Relaxed point defects in AgZn2GaSe4 (I-42m)

Each is one defect in a periodic cell, named by the atoms that it adds and removes. Nearby atoms may have rearranged, and its site needn't be the most stable one. Unless it was free, the lattice is the bulk crystal's, which may come from another functional.

Se in place of one Ga atom (Ag6Ga5Se25Zn12, charge +1), relaxed in r2SCAN:
48
Lattice="2.9116 -8.7349 -5.6044 2.9116 8.7349 -5.6044 8.7349 -2.9116 5.6044" pbc="T T T"
Zn 5.864 -2.951 -8.453
Se 7.269 1.468 -7.187
Se 4.384 -1.445 -7.141
Se 10.273 -1.373 -7.063
Se 7.184 -4.455 -7.04
Se 4.437 4.454 -7.046
Ga 5.821 -5.837 -5.601
Ag 8.743 -2.914 -5.621
Se 5.839 0.012 -5.583
Ga 5.82 5.811 -5.602
Se 7.215 -7.19 -4.181
Se 4.461 -4.452 -4.17
Se 10.27 -4.47 -4.176
Se 13.01 -1.376 -4.176
Se 10.28 1.365 -4.161
Se 7.201 4.456 -4.162
Se 4.455 7.192 -4.171
Se 7.274 -1.473 -4.024
Se 4.37 1.442 -4.033
Zn 5.875 -8.761 -2.863
Zn 2.852 -5.767 -2.859
Zn 11.6 -2.892 -2.861
Zn 8.743 -5.835 -2.808
Zn 11.635 2.912 -2.796
Zn 5.874 2.958 -2.753
Zn 5.783 -2.972 -2.731
Zn 2.842 -0.046 -2.74
Zn 8.8 0.022 -2.745
Se 10.098 -7.378 -1.455
Se 10.1 4.283 -1.456
Se 7.388 -4.296 -1.442
Se 4.273 -1.552 -1.436
Se 10.125 -1.565 -1.423
Se 7.373 1.536 -1.442
Se 1.526 1.557 -1.444
Ga 8.727 -8.738 -0.009
Ag 5.834 -5.821 -0.003
Ag 11.627 -5.845 -0.006
Ga 8.733 -2.921 0.019
Ag 5.831 -0.011 -0.017
Ag 11.633 0.007 0.011
Ga 8.746 2.915 -0.011
Se 10.102 -4.299 1.449
Se 7.365 -1.546 1.442
Se 10.091 1.544 1.452
Zn 5.826 -2.907 2.797
Zn 8.722 -0.005 2.795
Ag 8.733 -2.916 5.586

Ag in place of one Se atom (Ag7Ga6Se23Zn12, charge +1), relaxed in r2SCAN:
48
Lattice="2.9116 -8.7349 -5.6044 2.9116 8.7349 -5.6044 8.7349 -2.9116 5.6044" pbc="T T T"
Zn 5.789 -2.925 -8.363
Ag 7.435 1.618 -7.215
Se 7.174 -4.482 -7.036
Se 10.285 -1.453 -7.008
Se 4.503 -1.337 -7.009
Se 4.376 4.463 -7.009
Ga 5.974 0.159 -5.739
Ga 5.791 -5.866 -5.64
Ag 2.955 -2.929 -5.582
Ag 8.681 -2.953 -5.547
Se 12.999 -1.408 -4.156
Se 7.174 -1.329 -4.197
Se 4.482 1.346 -4.195
Se 7.129 4.435 -4.155
Se 4.426 7.179 -4.152
Se 7.17 -7.176 -4.117
Se 4.478 -4.504 -4.108
Se 10.288 -4.455 -4.144
Se 10.265 1.304 -4.148
Zn 6.03 -8.953 -2.959
Zn 2.688 -5.637 -2.949
Zn 2.924 -0.027 -2.871
Zn 8.78 -5.819 -2.788
Zn 5.821 -2.843 -2.823
Zn 8.693 -0.049 -2.786
Zn 5.775 2.861 -2.794
Zn 11.6 2.918 -2.815
Zn 8.741 5.774 -2.823
Zn 11.642 -2.947 -2.74
Se 7.359 -4.261 -1.502
Se 4.264 -1.539 -1.451
Se 1.544 1.504 -1.491
Se 10.112 -7.377 -1.431
Se 10.091 -1.555 -1.435
Se 7.357 1.537 -1.445
Se 10.088 4.264 -1.436
Ga 8.738 -8.75 -0.015
Ga 2.901 -2.908 -0.021
Ga 8.723 -2.916 0.001
Ag 5.806 0.011 0.002
Ga 8.721 2.892 0.015
Ag 11.604 -0.045 0.06
Ag 6.03 -5.625 0.218
Se 10.081 -4.313 1.428
Se 7.342 -1.558 1.444
Se 10.089 1.54 1.469
Zn 8.724 -0.018 2.793
Ag 8.737 -2.911 5.576

Ag in place of one Se atom (Ag7Ga6Se23Zn12, charge +3), loosely relaxed in r2SCAN:
48
Lattice="2.9116 -8.7349 -5.6044 2.9116 8.7349 -5.6044 8.7349 -2.9116 5.6044" pbc="T T T"
Zn 5.89 -3.056 -8.396
Ag 6.133 0.27 -8.404
Se 4.504 -1.323 -7.07
Se 7.22 -4.523 -7.035
Se 10.32 -1.468 -7.015
Se 4.382 4.479 -7.04
Ga 5.794 -5.86 -5.643
Ag 8.706 -2.979 -5.615
Ag 2.865 -2.941 -5.508
Ga 5.482 -0.321 -5.161
Se 4.555 -4.385 -4.171
Se 10.317 -4.417 -4.166
Se 12.969 -1.297 -4.174
Se 10.288 1.325 -4.162
Se 7.161 4.43 -4.155
Se 4.525 7.097 -4.186
Se 7.149 -7.076 -4.057
Se 7.274 -1.382 -4.133
Se 4.387 1.419 -4.089
Zn 6.339 -9.111 -3.209
Zn 2.593 -5.293 -3.232
Zn 8.817 -5.743 -2.784
Zn 11.527 -2.832 -2.785
Zn 5.888 2.868 -2.751
Zn 5.885 -2.873 -2.729
Zn 2.84 -0.001 -2.741
Zn 8.724 0.072 -2.737
Se 10.147 -7.326 -1.489
Se 7.409 -4.254 -1.46
Se 4.32 -1.499 -1.45
Se 10.077 -1.492 -1.423
Se 1.486 1.532 -1.419
Se 7.346 1.52 -1.365
Se 10.121 4.259 -1.438
Ga 8.704 -8.645 -0.131
Ga 3.013 -2.978 -0.125
Ga 8.723 -2.869 0.013
Ag 11.608 0.006 0.006
Ga 8.756 2.913 0.012
Ag 11.632 5.791 0.009
Ag 5.726 0.056 0.139
Ag 6.108 -5.559 0.287
Se 10.1 -4.247 1.442
Se 7.338 -1.537 1.452
Se 10.109 1.546 1.471
Zn 8.705 -5.781 2.761
Zn 5.875 -2.975 2.791
Zn 8.735 -0.021 2.774

Ag in place of one Se atom (Ag7Ga6Se23Zn12, charge -1), relaxed in r2SCAN:
48
Lattice="2.9116 -8.7349 -5.6044 2.9116 8.7349 -5.6044 8.7349 -2.9116 5.6044" pbc="T T T"
Ag 5.764 -0.026 -11.073
Zn 5.77 -2.839 -8.437
Ag 6.385 0.622 -7.647
Se 10.22 -1.278 -7.2
Se 7.211 -4.35 -7.083
Se 4.479 4.36 -7.147
Se 4.603 -1.219 -7.035
Ag 8.062 2.189 -6.162
Ga 5.862 -5.757 -5.683
Ag 8.76 -2.783 -5.641
Ag 2.99 2.875 -5.584
Ga 5.79 5.732 -5.615
Ga 6.365 0.51 -5.057
Se 7.32 -7.105 -4.318
Se 4.525 -4.314 -4.288
Se 10.134 1.389 -4.279
Se 7.237 4.288 -4.307
Se 10.281 -4.402 -4.19
Se 12.973 -1.265 -4.162
Se 4.527 7.175 -4.162
Se 7.25 -1.499 -3.931
Se 4.337 1.353 -3.934
Zn 5.842 -8.385 -2.883
Zn 3.172 -5.76 -2.915
Zn 8.651 5.759 -2.872
Zn 8.732 -5.741 -2.811
Zn 11.703 -2.944 -2.796
Zn 11.566 2.826 -2.848
Zn 5.796 2.949 -2.785
Zn 5.875 -3.019 -2.665
Zn 8.836 -0.077 -2.748
Zn 2.804 -0.026 -2.675
Se 10.102 -7.331 -1.486
Se 7.404 1.545 -1.467
Se 10.095 4.287 -1.459
Se 4.238 -1.615 -1.438
Se 10.141 -1.632 -1.368
Se 1.458 1.574 -1.371
Se 7.257 -4.498 -1.282
Ga 8.677 -8.71 -0.061
Ag 11.644 -5.694 -0.099
Ag 5.875 -0.088 -0.104
Ga 8.686 -3 0.011
Ga 8.73 2.916 -0.003
Se 10.114 1.539 1.423
Se 10.071 -4.322 1.487
Se 7.354 -1.582 1.453
Zn 8.726 0.01 2.784

Ag in place of one Se atom (Ag7Ga6Se23Zn12, charge -3), loosely relaxed in r2SCAN:
48
Lattice="2.9116 -8.7349 -5.6044 2.9116 8.7349 -5.6044 8.7349 -2.9116 5.6044" pbc="T T T"
Ag 5.777 0.046 -11
Zn 5.718 -2.873 -8.477
Ag 6.621 0.506 -7.859
Se 10.19 -1.413 -7.384
Se 7.19 -4.346 -7.107
Se 4.503 4.344 -7.128
Se 4.578 -1.254 -7.046
Ag 8.053 2.177 -6.057
Ga 11.359 -0.011 -5.767
Ga 5.847 -5.716 -5.66
Ag 8.722 -2.697 -5.664
Ag 3.022 2.888 -5.556
Ga 5.736 5.711 -5.564
Ga 6.29 0.45 -5.263
Se 7.395 -7.041 -4.405
Se 4.493 -4.314 -4.257
Se 12.856 -1.188 -4.273
Se 7.226 4.195 -4.334
Se 10.301 -4.329 -4.206
Se 10.104 1.439 -4.196
Se 4.441 7.133 -4.145
Se 4.335 1.312 -3.955
Se 7.227 -1.472 -3.92
Zn 3.133 -5.925 -2.93
Zn 8.746 -5.678 -2.859
Zn 8.688 5.62 -2.879
Zn 11.804 -2.883 -2.836
Zn 11.605 2.788 -2.791
Zn 5.767 2.907 -2.782
Zn 5.883 -3.035 -2.657
Zn 8.836 -0.056 -2.742
Zn 2.806 -0.037 -2.663
Zn 6.298 -7.768 -2.323
Se 10.005 -7.329 -1.503
Se 4.217 -1.644 -1.408
Se 10.19 -1.592 -1.39
Se 7.371 1.531 -1.437
Se 1.455 1.594 -1.367
Se 10.124 4.262 -1.407
Se 7.296 -4.491 -1.262
Ag 11.615 -5.735 -0.183
Ag 5.89 -0.167 -0.083
Ga 8.745 -2.982 -0.02
Ga 8.696 2.924 0.011
Se 10.041 1.492 1.418
Se 10.088 -4.338 1.497
Se 7.369 -1.645 1.477
Zn 8.655 0.01 2.822

Ag in place of one Se atom (Ag7Ga6Se23Zn12, charge +2, atomic moments summing to 0.6 μB), relaxed in r2SCAN:
48
Lattice="2.9116 -8.7349 -5.6044 2.9116 8.7349 -5.6044 8.7349 -2.9116 5.6044" pbc="T T T"
Ag 5.839 0.006 -11.08
Zn 5.788 -3.027 -8.369
Ag 6.342 0.525 -8.092
Se 7.183 -4.498 -7.03
Se 10.314 -1.466 -6.996
Se 4.452 -1.379 -7.049
Se 4.386 4.481 -7.009
Ga 5.784 -5.87 -5.645
Ag 8.676 -2.954 -5.576
Ga 5.829 0.032 -5.562
Se 10.274 -4.46 -4.177
Se 4.503 -4.439 -4.16
Se 7.217 -1.334 -4.172
Se 10.28 1.349 -4.16
Se 4.454 1.391 -4.156
Se 7.153 4.441 -4.155
Se 7.171 -7.155 -4.128
Se 12.958 -1.349 -4.117
Se 4.471 7.122 -4.109
Zn 6.157 -8.983 -3.008
Zn 2.699 -5.498 -3.02
Zn 8.772 -5.808 -2.804
Zn 11.548 -2.944 -2.762
Zn 5.831 -2.841 -2.801
Zn 2.891 -0.004 -2.824
Zn 8.724 0.013 -2.776
Zn 5.818 2.888 -2.776
Zn 8.777 5.759 -2.813
Se 10.126 -7.375 -1.487
Se 7.38 -4.247 -1.517
Se 4.287 -1.503 -1.457
Se 10.088 -1.527 -1.439
Se 1.503 1.494 -1.444
Se 7.37 1.551 -1.437
Se 10.145 4.291 -1.408
Ga 8.719 -8.68 -0.065
Ga 2.966 -2.924 -0.064
Ag 11.609 -5.87 0.039
Ga 8.714 -2.894 -0.014
Ag 5.807 0.045 0.026
Ag 11.614 -0.028 0.031
Ga 8.748 2.911 -0.002
Ag 6.058 -5.583 0.211
Se 10.099 -4.269 1.416
Se 7.332 -1.556 1.432
Se 10.083 1.52 1.449
Zn 8.721 -5.782 2.785
Zn 8.734 -0.05 2.77

Ag in place of one Se atom (Ag7Ga6Se23Zn12, charge -2, atomic moments summing to 0.6 μB), loosely relaxed in r2SCAN:
48
Lattice="2.9116 -8.7349 -5.6044 2.9116 8.7349 -5.6044 8.7349 -2.9116 5.6044" pbc="T T T"
Zn 5.775 -2.841 -8.453
Ag 6.301 0.618 -7.646
Se 10.234 -1.341 -7.27
Se 7.216 -4.346 -7.086
Se 4.474 4.4 -7.112
Se 4.584 -1.276 -7.03
Ag 8.163 2.126 -6.283
Ga 5.862 -5.745 -5.679
Ga 11.548 -0.022 -5.7
Ag 8.766 -2.746 -5.644
Ag 3.014 2.864 -5.589
Ga 5.772 5.765 -5.579
Ag 14.488 -2.923 -5.48
Ga 6.412 0.584 -5.061
Se 7.312 -7.114 -4.342
Se 4.509 -4.323 -4.274
Se 10.146 1.398 -4.268
Se 7.231 4.269 -4.335
Se 10.279 -4.388 -4.194
Se 12.961 -1.244 -4.166
Se 4.522 7.221 -4.13
Se 7.25 -1.48 -3.926
Se 4.332 1.345 -3.925
Zn 3.155 -5.772 -2.866
Zn 8.657 5.714 -2.905
Zn 8.721 -5.748 -2.839
Zn 11.743 -2.943 -2.799
Zn 11.573 2.823 -2.829
Zn 5.796 2.948 -2.789
Zn 5.862 -8.274 -2.714
Zn 5.884 -3.027 -2.674
Zn 8.861 -0.071 -2.749
Zn 2.808 -0.029 -2.661
Se 10.079 -7.331 -1.506
Se 7.404 1.541 -1.463
Se 4.245 -1.623 -1.428
Se 10.162 -1.635 -1.378
Se 1.455 1.588 -1.374
Se 10.09 4.288 -1.445
Se 7.248 -4.524 -1.283
Ag 11.606 -5.723 -0.089
Ag 5.877 -0.094 -0.092
Ga 8.69 -3.005 -0.003
Ga 8.72 2.919 0.001
Se 10.115 1.529 1.407
Se 10.071 -4.317 1.501
Se 7.358 -1.594 1.454
Zn 8.713 0.018 2.776

Ag in place of one Zn atom (Ag7Ga6Se24Zn11, charge -1), relaxed in r2SCAN:
48
Lattice="2.9116 -8.7349 -5.6044 2.9116 8.7349 -5.6044 8.7349 -2.9116 5.6044" pbc="T T T"
Zn 5.826 -2.892 -8.408
Zn 8.719 0.006 -8.378
Se 7.228 -4.461 -7.109
Se 4.464 -1.351 -7.063
Se 10.257 -1.381 -7.082
Se 7.277 1.311 -6.966
Se 4.36 4.533 -6.971
Ga 5.851 -5.773 -5.617
Ag 8.731 -2.919 -5.62
Ga 11.623 -0.062 -5.594
Ga 5.887 -0.03 -5.603
Ag 2.903 2.896 -5.569
Ag 8.766 2.905 -5.562
Ga 5.771 5.855 -5.608
Se 7.177 -7.193 -4.163
Se 10.236 -4.495 -4.153
Se 4.547 -4.357 -4.242
Se 12.936 -1.482 -4.238
Se 4.487 1.342 -4.171
Se 7.182 4.479 -4.186
Se 7.238 -1.379 -4.119
Se 10.317 1.359 -4.132
Se 4.442 7.23 -4.144
Zn 8.713 -5.86 -2.787
Ag 2.9 -5.817 -2.829
Zn 5.849 -2.914 -2.811
Zn 11.622 -2.933 -2.837
Zn 2.933 0.002 -2.811
Zn 8.772 0.006 -2.795
Zn 5.851 2.904 -2.845
Zn 11.64 2.934 -2.759
Zn 8.709 5.831 -2.814
Se 4.279 -1.553 -1.454
Se 7.37 1.535 -1.455
Se 1.574 1.561 -1.461
Se 10.054 4.288 -1.461
Se 10.08 -7.392 -1.425
Se 7.373 -4.288 -1.431
Se 10.112 -1.56 -1.433
Ag 11.629 -5.802 -0.033
Ga 8.737 -2.919 0.011
Ag 5.81 -0.001 -0.009
Ga 8.721 2.908 0.004
Se 7.366 -1.543 1.45
Se 10.101 -4.277 1.462
Se 10.085 1.551 1.468
Zn 8.725 0.003 2.823
Ag 8.75 -2.919 5.541

Ag in place of one Ga atom (Ag7Ga5Se24Zn12, charge -2), loosely relaxed in r2SCAN:
48
Lattice="2.9116 -8.7349 -5.6044 2.9116 8.7349 -5.6044 8.7349 -2.9116 5.6044" pbc="T T T"
Zn 5.719 -2.919 -8.459
Se 4.373 -1.44 -7.195
Se 7.271 1.444 -7.2
Se 10.261 -1.339 -7.107
Se 4.48 4.434 -7.071
Se 7.15 -4.372 -7.047
Ga 5.815 -5.752 -5.61
Ag 8.702 -2.824 -5.615
Ag 5.833 -0.014 -5.611
Ga 11.619 -0.005 -5.615
Ag 3.012 2.883 -5.573
Ag 8.687 2.858 -5.585
Ga 5.829 5.805 -5.601
Ag 14.512 -2.947 -5.536
Se 7.247 -7.16 -4.255
Se 10.227 -4.461 -4.24
Se 4.478 -4.356 -4.186
Se 12.982 -1.337 -4.153
Se 4.469 7.16 -4.156
Se 10.272 1.343 -4.126
Se 7.172 4.431 -4.126
Se 7.282 -1.433 -3.998
Se 4.385 1.409 -3.992
Zn 5.825 -8.639 -2.88
Zn 3.004 -5.803 -2.858
Zn 11.642 -2.993 -2.85
Zn 8.732 -5.806 -2.828
Zn 5.932 -2.927 -2.753
Zn 5.725 2.917 -2.751
Zn 11.649 2.889 -2.786
Zn 8.716 5.816 -2.804
Zn 8.781 -0.108 -2.737
Zn 2.896 0.08 -2.72
Se 10.072 -7.375 -1.468
Se 7.387 1.544 -1.49
Se 7.404 -4.348 -1.363
Se 4.275 -1.579 -1.445
Se 10.196 -1.596 -1.39
Se 1.469 1.574 -1.359
Se 10.089 4.266 -1.438
Ag 11.616 -5.783 -0.069
Ag 5.869 -0.033 -0.068
Ga 8.795 -2.947 0.019
Ga 8.702 2.877 -0.007
Se 7.378 -1.576 1.441
Se 10.073 1.474 1.382
Se 10.127 -4.286 1.516
Zn 8.723 -0.007 2.803

Ag in place of one Ga atom (Ag7Ga5Se24Zn12, charge -1, atomic moments summing to 0.8 μB), loosely relaxed in r2SCAN:
48
Lattice="2.9116 -8.7349 -5.6044 2.9116 8.7349 -5.6044 8.7349 -2.9116 5.6044" pbc="T T T"
Zn 5.744 -2.903 -8.471
Se 4.361 -1.442 -7.194
Se 7.273 1.43 -7.183
Se 7.157 -4.379 -7.058
Se 10.25 -1.347 -7.096
Se 4.467 4.411 -7.059
Ga 5.823 -5.767 -5.614
Ag 8.667 -2.807 -5.587
Ag 5.815 -0.018 -5.596
Ga 11.625 -0.005 -5.629
Ag 8.708 2.87 -5.61
Ga 5.815 5.788 -5.593
Ag 14.523 -2.931 -5.546
Ag 3.018 2.842 -5.538
Se 7.246 -7.166 -4.25
Se 4.47 -4.38 -4.188
Se 10.22 -4.448 -4.247
Se 12.987 -1.338 -4.162
Se 4.471 7.171 -4.164
Se 10.279 1.359 -4.147
Se 7.185 4.424 -4.138
Se 7.246 -1.39 -3.977
Se 4.414 1.368 -3.958
Zn 5.83 -8.647 -2.879
Zn 11.644 -2.978 -2.872
Zn 2.992 -5.819 -2.85
Zn 8.729 -5.811 -2.832
Zn 11.653 2.887 -2.786
Zn 8.713 5.817 -2.803
Zn 5.865 -2.928 -2.746
Zn 2.869 0.027 -2.704
Zn 8.803 -0.047 -2.74
Zn 5.779 2.931 -2.739
Se 10.078 -7.371 -1.476
Se 7.393 1.544 -1.467
Se 7.397 -4.319 -1.402
Se 4.262 -1.579 -1.423
Se 10.186 -1.588 -1.41
Se 1.483 1.573 -1.382
Se 10.104 4.278 -1.449
Ag 11.623 -5.798 -0.057
Ag 5.867 -0.036 -0.051
Ga 8.78 -2.939 0.015
Ga 8.728 2.901 -0.021
Se 7.374 -1.574 1.444
Se 10.091 1.48 1.383
Se 10.121 -4.297 1.495
Zn 8.721 -0.007 2.797

Zn in place of one Se atom (Ag6Ga6Se23Zn13, charge +2), loosely relaxed in r2SCAN:
48
Lattice="2.9116 -8.7349 -5.6044 2.9116 8.7349 -5.6044 8.7349 -2.9116 5.6044" pbc="T T T"
Zn 5.859 -2.944 -8.397
Se 4.509 -1.333 -7.073
Se 7.192 -4.48 -7.044
Se 10.293 -1.451 -7.016
Zn 7.303 1.535 -7.005
Se 4.378 4.458 -7.023
Ga 5.801 -5.867 -5.658
Ag 8.706 -2.975 -5.578
Ag 2.95 -2.911 -5.614
Ga 5.719 -0.092 -5.452
Se 4.509 -4.453 -4.16
Se 13.025 -1.374 -4.165
Se 10.255 1.32 -4.179
Se 7.144 4.418 -4.185
Se 4.457 7.199 -4.169
Se 7.2 -7.144 -4.142
Se 10.306 -4.438 -4.143
Se 7.222 -1.376 -4.146
Se 4.431 1.389 -4.131
Zn 6.17 -8.996 -3.078
Zn 2.67 -5.499 -3.07
Zn 8.797 -5.804 -2.791
Zn 5.821 -2.878 -2.771
Zn 11.628 -2.885 -2.776
Zn 2.863 -0.03 -2.811
Zn 8.719 0.009 -2.757
Zn 5.834 2.886 -2.756
Zn 11.596 2.927 -2.827
Zn 8.75 5.765 -2.83
Se 7.367 -4.282 -1.484
Se 4.269 -1.531 -1.452
Se 1.519 1.522 -1.473
Se 10.12 -7.367 -1.45
Se 10.081 -1.552 -1.44
Se 7.364 1.538 -1.415
Se 10.1 4.27 -1.443
Ga 8.747 -8.734 -0.038
Ga 2.907 -2.913 -0.038
Ga 8.721 -2.915 0.012
Ag 5.804 0 0.018
Ag 11.582 -0.029 0.032
Ga 8.744 2.912 0.018
Ag 5.941 -5.718 0.106
Se 10.093 -4.313 1.421
Se 7.346 -1.557 1.448
Se 10.108 1.555 1.472
Zn 8.728 -0.007 2.781
Ag 8.731 -2.916 5.582

Zn in place of one Se atom (Ag6Ga6Se23Zn13, charge -2), relaxed in r2SCAN:
48
Lattice="2.9116 -8.7349 -5.6044 2.9116 8.7349 -5.6044 8.7349 -2.9116 5.6044" pbc="T T T"
Zn 5.793 -2.842 -8.478
Se 10.199 -1.362 -7.257
Se 7.205 -4.41 -7.137
Zn 6.942 1.465 -7.123
Se 4.423 4.439 -7.083
Se 4.468 -1.375 -7.033
Ag 8.868 2.511 -5.811
Ga 5.838 -5.719 -5.653
Ag 8.703 -2.807 -5.659
Ga 11.55 -0.128 -5.685
Ag 2.987 2.884 -5.551
Ga 5.725 5.758 -5.555
Ga 5.964 0.083 -5.522
Ag 2.974 8.598 -5.513
Se 7.333 -7.071 -4.334
Se 4.443 -4.322 -4.294
Se 12.995 -1.372 -4.274
Se 7.234 4.238 -4.334
Se 10.319 -4.362 -4.217
Se 10.323 1.249 -4.057
Se 7.167 -1.478 -4.01
Se 4.364 1.268 -4.024
Se 4.56 7.185 -4.048
Zn 2.964 -5.837 -2.955
Zn 8.777 -5.704 -2.892
Zn 8.637 5.711 -2.902
Zn 11.764 -2.904 -2.8
Zn 8.735 -0.108 -2.759
Zn 5.783 2.868 -2.848
Zn 5.787 -2.992 -2.731
Zn 2.834 -0.015 -2.674
Zn 11.61 2.894 -2.738
Zn 6.303 -7.804 -2.221
Se 9.995 -7.373 -1.497
Se 7.372 1.524 -1.466
Se 7.39 -4.319 -1.388
Se 4.217 -1.618 -1.398
Se 10.165 -1.583 -1.401
Se 1.475 1.583 -1.379
Se 10.061 4.292 -1.447
Ag 11.516 -5.765 -0.131
Ag 5.853 -0.098 -0.068
Ga 8.765 -2.931 0.021
Ga 8.716 2.898 -0.007
Se 10.074 1.52 1.436
Se 10.078 -4.307 1.506
Se 7.36 -1.592 1.461
Zn 8.686 0.014 2.822

Zn in place of one Se atom (Ag6Ga6Se23Zn13, charge -4), loosely relaxed in r2SCAN:
48
Lattice="2.9116 -8.7349 -5.6044 2.9116 8.7349 -5.6044 8.7349 -2.9116 5.6044" pbc="T T T"
Ag 5.828 0.033 -10.945
Zn 5.809 -2.804 -8.42
Zn 6.53 0.753 -7.983
Se 10.353 -1.462 -7.199
Se 7.2 -4.385 -7.058
Se 4.33 4.492 -7.128
Se 4.557 -1.228 -7.04
Ag 8.022 2.232 -6.44
Ga 5.832 -5.772 -5.618
Ag 8.737 -2.763 -5.614
Ga 11.514 -0.019 -5.61
Ga 5.763 5.665 -5.566
Ga 6.294 0.433 -5.497
Ag 3.02 2.889 -5.53
Se 7.284 -7.16 -4.292
Se 4.461 -4.312 -4.301
Se 10.051 1.5 -4.29
Se 7.302 4.181 -4.302
Se 10.279 -4.391 -4.152
Se 12.999 -1.177 -4.11
Se 4.591 7.153 -4.107
Se 7.216 -1.428 -3.975
Se 4.404 1.323 -3.975
Zn 11.486 2.895 -2.852
Zn 8.707 5.638 -2.895
Zn 8.691 -5.771 -2.836
Zn 11.757 -2.863 -2.836
Zn 8.816 -0.007 -2.804
Zn 5.809 2.935 -2.787
Zn 5.893 -3.039 -2.745
Zn 2.864 -0.044 -2.705
Zn 5.946 -8.448 -2.48
Zn 3.212 -5.637 -2.499
Se 10.037 -7.361 -1.498
Se 4.246 -1.684 -1.444
Se 10.175 -1.533 -1.436
Se 7.384 1.533 -1.406
Se 1.472 1.55 -1.385
Se 7.224 -4.53 -1.297
Se 10.118 4.312 -1.338
Ag 11.604 -5.7 -0.204
Ga 8.731 -2.995 -0.091
Ag 5.82 -0.129 -0.064
Ga 8.715 2.914 0.043
Se 7.373 -1.628 1.433
Se 10.075 -4.312 1.479
Se 10.099 1.538 1.475
Zn 8.678 -0.018 2.802

Zn in place of one Se atom (Ag6Ga6Se23Zn13, charge -1, atomic moments summing to 0.6 μB), relaxed in r2SCAN:
48
Lattice="2.9116 -8.7349 -5.6044 2.9116 8.7349 -5.6044 8.7349 -2.9116 5.6044" pbc="T T T"
Zn 5.813 -2.864 -8.481
Se 10.246 -1.346 -7.175
Se 7.198 -4.426 -7.121
Se 4.394 -1.449 -7.036
Zn 6.984 1.453 -7.029
Se 4.407 4.451 -7.048
Ga 5.856 -5.774 -5.649
Ag 8.686 -2.814 -5.648
Ga 11.636 -0.118 -5.642
Ga 5.743 0.076 -5.604
Ag 2.941 2.874 -5.56
Ga 5.76 5.779 -5.537
Ag 2.996 8.555 -5.501
Se 7.359 -7.106 -4.314
Se 7.243 4.246 -4.325
Se 4.489 -4.399 -4.211
Se 10.307 -4.373 -4.245
Se 13.055 -1.399 -4.19
Se 7.117 -1.388 -4.122
Se 10.293 1.265 -4.141
Se 4.318 1.286 -4.019
Se 4.591 7.184 -4.008
Zn 2.888 -5.727 -2.899
Zn 8.799 -5.714 -2.892
Zn 8.66 5.734 -2.894
Zn 5.809 -2.905 -2.765
Zn 11.71 -2.94 -2.795
Zn 8.697 -0.079 -2.807
Zn 5.784 2.866 -2.845
Zn 11.589 2.878 -2.794
Zn 2.802 -0.03 -2.671
Zn 6.301 -7.853 -2.244
Se 10.031 -7.382 -1.488
Se 7.42 -4.252 -1.458
Se 10.141 -1.559 -1.451
Se 7.37 1.531 -1.478
Se 10.084 4.287 -1.459
Se 4.217 -1.602 -1.406
Se 1.466 1.559 -1.36
Ag 5.991 -6.098 -0.277
Ag 5.877 -0.108 -0.079
Ag 11.552 -5.872 -0.026
Ga 8.781 -2.913 0.012
Ga 8.728 2.897 -0.024
Se 10.076 1.528 1.435
Se 10.08 -4.319 1.485
Se 7.377 -1.589 1.46
Zn 8.717 0.006 2.818

Zn in place of one Se atom (Ag6Ga6Se23Zn13, charge -3, atomic moments summing to 0.6 μB), loosely relaxed in r2SCAN:
48
Lattice="2.9116 -8.7349 -5.6044 2.9116 8.7349 -5.6044 8.7349 -2.9116 5.6044" pbc="T T T"
Ag 5.798 0.015 -10.977
Zn 5.811 -2.82 -8.445
Zn 5.93 2.925 -8.289
Zn 6.55 0.733 -7.815
Se 10.321 -1.465 -7.257
Se 7.189 -4.358 -7.05
Se 4.633 -1.159 -7.089
Se 4.378 4.448 -7.092
Ag 8.12 2.101 -6.313
Ga 11.476 -0.009 -5.709
Ga 5.833 -5.763 -5.617
Ag 8.729 -2.719 -5.619
Ga 5.754 5.719 -5.567
Ag 2.993 2.874 -5.538
Ga 6.236 0.479 -5.334
Se 7.322 -7.133 -4.318
Se 10.1 1.441 -4.265
Se 7.252 4.214 -4.324
Se 4.445 -4.372 -4.227
Se 10.284 -4.379 -4.188
Se 12.899 -1.204 -4.239
Se 4.553 7.182 -4.113
Se 7.191 -1.43 -3.959
Se 4.354 1.35 -3.92
Zn 11.744 -2.862 -2.859
Zn 11.557 2.837 -2.853
Zn 8.719 5.638 -2.915
Zn 8.714 -5.741 -2.843
Zn 8.814 -0.041 -2.785
Zn 5.8 2.953 -2.769
Zn 5.87 -3.034 -2.712
Zn 2.828 -0.044 -2.671
Zn 5.994 -8.346 -2.527
Se 10.049 -7.311 -1.477
Se 4.239 -1.655 -1.43
Se 10.169 -1.576 -1.414
Se 7.396 1.541 -1.435
Se 1.457 1.568 -1.371
Se 10.139 4.285 -1.404
Se 7.26 -4.496 -1.291
Ag 11.724 -5.688 -0.183
Ga 8.737 -2.994 -0.05
Ag 5.865 -0.128 -0.084
Ga 8.728 2.924 0.014
Se 7.395 -1.618 1.446
Se 10.104 -4.331 1.461
Se 10.089 1.542 1.462
Zn 8.672 0.017 2.828
